Relaxed crystal structures

LiInN (P-3m1), relaxed in r2SCAN:
{"group": "P-3m1", "cell": {"a": 3.405, "c": 7.913}, "sites": [["In", "2c", 0, 0, 0.1775], ["N", "2d", "1/3", "2/3", 0.3163], ["Li", "2d", "2/3", "1/3", 0.4189]]}

NaInN (P63/mmc), relaxed in r2SCAN:
{"group": "P6_3/mmc", "cell": {"a": 3.478, "c": 22.281}, "sites": [["In", "4e", 0, 0, 0.1868], ["N", "4f", "1/3", "2/3", 0.1425], ["Na", "4f", "2/3", "1/3", 0.0836]]}

LiInN (P63/mmc), relaxed in r2SCAN:
{"group": "P6_3/mmc", "cell": {"a": 3.404, "c": 15.813}, "sites": [["In", "4e", 0, 0, 0.1613], ["N", "4f", "1/3", "2/3", 0.0919], ["Li", "4f", "2/3", "1/3", 0.0405]]}

LiIn2N2 (P63/mmc), relaxed in r2SCAN:
{"group": "P6_3/mmc", "cell": {"a": 3.458, "c": 27.53}, "sites": [["Li", "4f", "2/3", "1/3", 0.0228], ["N", "4f", "1/3", "2/3", 0.0528], ["In", "4e", 0, 0, 0.0908], ["N", "4e", 0, 0, 0.1664], ["In", "4f", "1/3", "2/3", 0.199]]}

LiInN (P-6m2), relaxed in r2SCAN:
{"group": "P-6m2", "cell": {"a": 3.378, "c": 16.125}, "sites": [["In", "2g", 0, 0, 0.0871], ["N", "2h", "1/3", "2/3", 0.1569], ["Li", "2i", "2/3", "1/3", 0.2078], ["Li", "2g", 0, 0, 0.2958], ["N", "2i", "2/3", "1/3", 0.344], ["In", "2h", "1/3", "2/3", 0.4131]]}

Li3In4N4 (R3m), relaxed in r2SCAN:
{"group": "R3m", "cell": {"a": 3.424, "c": 89.222}, "sites": [["Li", "3a", 0, 0, 0.6667], ["N", "3a", 0, 0, 0.0088], ["In", "3a", 0, 0, 0.3541], ["N", "3a", 0, 0, 0.3775], ["In", "3a", 0, 0, 0.0544], ["In", "3a", 0, 0, 0.0858], ["N", "3a", 0, 0, 0.4314], ["Li", "3a", 0, 0, 0.7738], ["Li", "3a", 0, 0, 0.4548], ["N", "3a", 0, 0, 0.7972], ["In", "3a", 0, 0, 0.1428], ["In", "3a", 0, 0, 0.1742], ["N", "3a", 0, 0, 0.8531], ["Li", "3a", 0, 0, 0.5289], ["Li", "3a", 0, 0, 0.8765], ["N", "3a", 0, 0, 0.5522], ["In", "3a", 0, 0, 0.2312], ["In", "3a", 0, 0, 0.2626], ["N", "3a", 0, 0, 0.6062], ["In", "3a", 0, 0, 0.6295], ["N", "3a", 0, 0, 0.3082], ["Li", "3a", 0, 0, 0.9844]]}

In2SnN2 (P63/mmc), relaxed in r2SCAN:
{"group": "P6_3/mmc", "cell": {"a": 3.474, "c": 16.702}, "sites": [["Sn", "2a", 0, 0, 0], ["N", "4f", "1/3", "2/3", 0.1038], ["In", "4f", "2/3", "1/3", 0.1652]]}

CdIn2N2 (P63/mmc), relaxed in r2SCAN:
{"group": "P6_3/mmc", "cell": {"a": 3.396, "c": 16.038}, "sites": [["Cd", "2a", 0, 0, 0], ["N", "4f", "1/3", "2/3", 0.0955], ["In", "4f", "2/3", "1/3", 0.1622]]}

Mg3In4N6 (P-3m1), relaxed in r2SCAN:
{"group": "P-3m1", "cell": {"a": 3.471, "c": 17.352}, "sites": [["Mg", "1a", 0, 0, 0], ["N", "2d", "2/3", "1/3", 0.0754], ["In", "2d", "1/3", "2/3", 0.1357], ["N", "2d", "1/3", "2/3", 0.2558], ["In", "2d", "2/3", "1/3", 0.3054], ["N", "2d", "2/3", "1/3", 0.426], ["Mg", "2d", "1/3", "2/3", 0.4461]]}

Mg2In2N3 (P-3m1), relaxed in r2SCAN:
{"group": "P-3m1", "cell": {"a": 3.392, "c": 19.232}, "sites": [["In", "2c", 0, 0, 0.0731], ["N", "2d", "2/3", "1/3", 0.1307], ["Mg", "2d", "1/3", "2/3", 0.1983], ["N", "2c", 0, 0, 0.2662], ["In", "2d", "2/3", "1/3", 0.3227], ["N", "2d", "2/3", "1/3", 0.4317], ["Mg", "2d", "1/3", "2/3", 0.4511]]}

Zn2In2N3 (P-3m1), relaxed in r2SCAN:
{"group": "P-3m1", "cell": {"a": 3.498, "c": 20.322}, "sites": [["In", "2c", 0, 0, 0.0693], ["N", "2d", "2/3", "1/3", 0.1122], ["Zn", "2d", "2/3", "1/3", 0.2017], ["N", "2d", "2/3", "1/3", 0.2914], ["In", "2d", "1/3", "2/3", 0.3324], ["N", "2d", "1/3", "2/3", 0.4364], ["Zn", "2d", "2/3", "1/3", 0.4535]]}

Zn5In4N6 (R-3m), relaxed in r2SCAN:
{"group": "R-3m", "cell": {"a": 3.497, "c": 67.64}, "sites": [["Zn", "3a", 0, 0, 0], ["N", "6c", 0, 0, 0.0269], ["In", "6c", 0, 0, 0.7064], ["In", "6c", 0, 0, 0.7479], ["N", "6c", 0, 0, 0.0941], ["Zn", "6c", 0, 0, 0.121], ["N", "6c", 0, 0, 0.148], ["Zn", "6c", 0, 0, 0.819]]}

Zn3In3N4 (R3m), relaxed in r2SCAN:
{"group": "R3m", "cell": {"a": 3.485, "c": 92.695}, "sites": [["Zn", "3a", 0, 0, 0.6667], ["N", "3a", 0, 0, 0.0026], ["Zn", "3a", 0, 0, 0.0225], ["N", "3a", 0, 0, 0.0421], ["In", "3a", 0, 0, 0.3849], ["In", "3a", 0, 0, 0.4153], ["N", "3a", 0, 0, 0.0913], ["Zn", "3a", 0, 0, 0.1109], ["N", "3a", 0, 0, 0.1305], ["In", "3a", 0, 0, 0.8067], ["In", "3a", 0, 0, 0.837], ["N", "3a", 0, 0, 0.1797], ["Zn", "3a", 0, 0, 0.1993], ["N", "3a", 0, 0, 0.2189], ["In", "3a", 0, 0, 0.5617], ["In", "3a", 0, 0, 0.592], ["N", "3a", 0, 0, 0.268], ["Zn", "3a", 0, 0, 0.2877], ["N", "3a", 0, 0, 0.3075], ["Zn", "3a", 0, 0, 0.9775]]}

Zn7In5N8 (P3m1), relaxed in r2SCAN:
{"group": "P3m1", "cell": {"a": 3.487, "c": 59.66}, "sites": [["Zn", "1c", "2/3", "1/3", 0], ["N", "1a", 0, 0, 0.004], ["Zn", "1a", 0, 0, 0.0348], ["N", "1a", 0, 0, 0.0653], ["In", "1c", "2/3", "1/3", 0.0801], ["In", "1c", "2/3", "1/3", 0.1272], ["N", "1a", 0, 0, 0.1417], ["Zn", "1a", 0, 0, 0.1722], ["N", "1a", 0, 0, 0.2027], ["In", "1b", "1/3", "2/3", 0.2174], ["In", "1b", "1/3", "2/3", 0.2645], ["N", "1a", 0, 0, 0.2791], ["Zn", "1a", 0, 0, 0.3096], ["N", "1a", 0, 0, 0.3402], ["Zn", "1c", "2/3", "1/3", 0.3452], ["Zn", "1a", 0, 0, 0.3778], ["N", "1c", "2/3", "1/3", 0.3826], ["Zn", "1c", "2/3", "1/3", 0.4133], ["N", "1c", "2/3", "1/3", 0.4438], ["In", "1b", "1/3", "2/3", 0.4584], ["In", "1b", "1/3", "2/3", 0.5055], ["N", "1c", "2/3", "1/3", 0.5201], ["Zn", "1c", "2/3", "1/3", 0.5506], ["N", "1c", "2/3", "1/3", 0.5811], ["In", "1a", 0, 0, 0.5957], ["In", "1a", 0, 0, 0.6428], ["N", "1c", "2/3", "1/3", 0.6574], ["Zn", "1c", "2/3", "1/3", 0.6879], ["N", "1c", "2/3", "1/3", 0.7186], ["Zn", "1b", "1/3", "2/3", 0.7235], ["Zn", "1c", "2/3", "1/3", 0.7562], ["N", "1b", "1/3", "2/3", 0.761], ["Zn", "1b", "1/3", "2/3", 0.7916], ["N", "1b", "1/3", "2/3", 0.8221], ["In", "1c", "2/3", "1/3", 0.8369], ["In", "1c", "2/3", "1/3", 0.8839], ["N", "1b", "1/3", "2/3", 0.8984], ["Zn", "1b", "1/3", "2/3", 0.929], ["N", "1b", "1/3", "2/3", 0.9597], ["Zn", "1a", 0, 0, 0.9649]]}

Zn7In5N8 (P3m1), relaxed in r2SCANh:
{"group": "P3m1", "cell": {"a": 3.48, "c": 59.565}, "sites": [["Zn", "1c", "2/3", "1/3", 0], ["N", "1a", 0, 0, 0.0043], ["Zn", "1a", 0, 0, 0.0351], ["N", "1a", 0, 0, 0.0656], ["In", "1c", "2/3", "1/3", 0.0803], ["In", "1c", "2/3", "1/3", 0.1273], ["N", "1a", 0, 0, 0.1419], ["Zn", "1a", 0, 0, 0.1724], ["N", "1a", 0, 0, 0.2028], ["In", "1b", "1/3", "2/3", 0.2175], ["In", "1b", "1/3", "2/3", 0.2645], ["N", "1a", 0, 0, 0.2791], ["Zn", "1a", 0, 0, 0.3096], ["N", "1a", 0, 0, 0.3402], ["Zn", "1c", "2/3", "1/3", 0.3454], ["Zn", "1a", 0, 0, 0.3778], ["N", "1c", "2/3", "1/3", 0.3828], ["Zn", "1c", "2/3", "1/3", 0.4134], ["N", "1c", "2/3", "1/3", 0.4439], ["In", "1b", "1/3", "2/3", 0.4586], ["In", "1b", "1/3", "2/3", 0.5056], ["N", "1c", "2/3", "1/3", 0.5202], ["Zn", "1c", "2/3", "1/3", 0.5507], ["N", "1c", "2/3", "1/3", 0.5811], ["In", "1a", 0, 0, 0.5958], ["In", "1a", 0, 0, 0.6429], ["N", "1c", "2/3", "1/3", 0.6574], ["Zn", "1c", "2/3", "1/3", 0.688], ["N", "1c", "2/3", "1/3", 0.7185], ["Zn", "1b", "1/3", "2/3", 0.7237], ["Zn", "1c", "2/3", "1/3", 0.7562], ["N", "1b", "1/3", "2/3", 0.7611], ["Zn", "1b", "1/3", "2/3", 0.7918], ["N", "1b", "1/3", "2/3", 0.8223], ["In", "1c", "2/3", "1/3", 0.837], ["In", "1c", "2/3", "1/3", 0.884], ["N", "1b", "1/3", "2/3", 0.8985], ["Zn", "1b", "1/3", "2/3", 0.9291], ["N", "1b", "1/3", "2/3", 0.9598], ["Zn", "1a", 0, 0, 0.965]]}
